Computed properties of SrZn2Sb2O8 (P-3)

This crystal was modelled from SrMg2P2O8 (P-3; itself a constructed crystal) by replacing P by Sb, then replacing Mg by Zn.

Structure relaxed by HSE06 in the program VASP. Relaxed separately: r2SCAN (VASP) and the machine-learned potential MACE-MPA-0.

Computing times, on virtual CPUs of a shared AMD EPYC server
Method | k-points | One run
HSE06 (VASP) | 3×3×2 | 6.1 min on 16 CPUs
r2SCAN (VASP) | 5×5×3 | 4.8 min on 2 CPUs
MS2 (VASP) | 5×5×3 | 3.7 min on 12 CPUs
sX-LDA (VASP) | 3×3×2 | 6.8 min on 12 CPUs
MACE-MPA-0 | n/a | under 1 s on 1 CPU
One run is the wall time to compute the 13-atom cell from scratch, at fixed geometry with those k-points, plus any analysis of its bands, orbitals and charges, which differs between methods. Semilocal runs correct the energies, forces and stresses of HSE06 (VASP) for a coarse k-mesh, and a single run's time leaves them out.

A machine-learned potential finds that this structure, once disturbed, distorts and gains at least 6 meV per atom. Spin-orbit coupling is left out of the properties listed below, though the crystal holds Sb. The HSE06 k-mesh is coarse, which can put its gap about 0.05 eV off.

Property | HSE06 | r2SCAN | MACE-MPA-0
Band gap (eV) | 3.56 | 2.31 | n/a
Formation energy (eV/atom) | −1.635 | −1.757 | −1.725
Volume per atom (Å³) | 17.35 | 17.17 | 17.87
Bulk modulus (GPa) | n/a | n/a | 67
Harmonic-mean electron mass (m_e) | 0.412 | 0.403 | n/a

In HSE06 the gap is indirect; the valence edge is mainly O p; the conduction edge is mainly O p, Sb s and O s. TASK in the program GPAW has no result, as it didn't converge within the allowed steps.

At 0 K, MACE-MPA-0 finds it unstable, with imaginary vibration at the zone centre (down to 59i cm⁻¹).

The crystal is trigonal (P-3). Its primitive cell in POSCAR format:
SrZn2Sb2O8
1.0
5.6668 0 0
-2.8334 4.9076 0
0 0 8.1115
O Zn Sb Sr
8 2 2 1
Direct
0.3333 0.6667 0.4999
0.6667 0.3333 0.5001
0.0131 0.3727 0.8154
0.9869 0.6273 0.1846
0.6273 0.6404 0.8154
0.3727 0.3596 0.1846
0.3596 0.9869 0.8154
0.6404 0.0131 0.1846
0.3333 0.6667 0.2648
0.6667 0.3333 0.7352
0.3333 0.6667 0.7255
0.6667 0.3333 0.2745
0 0 0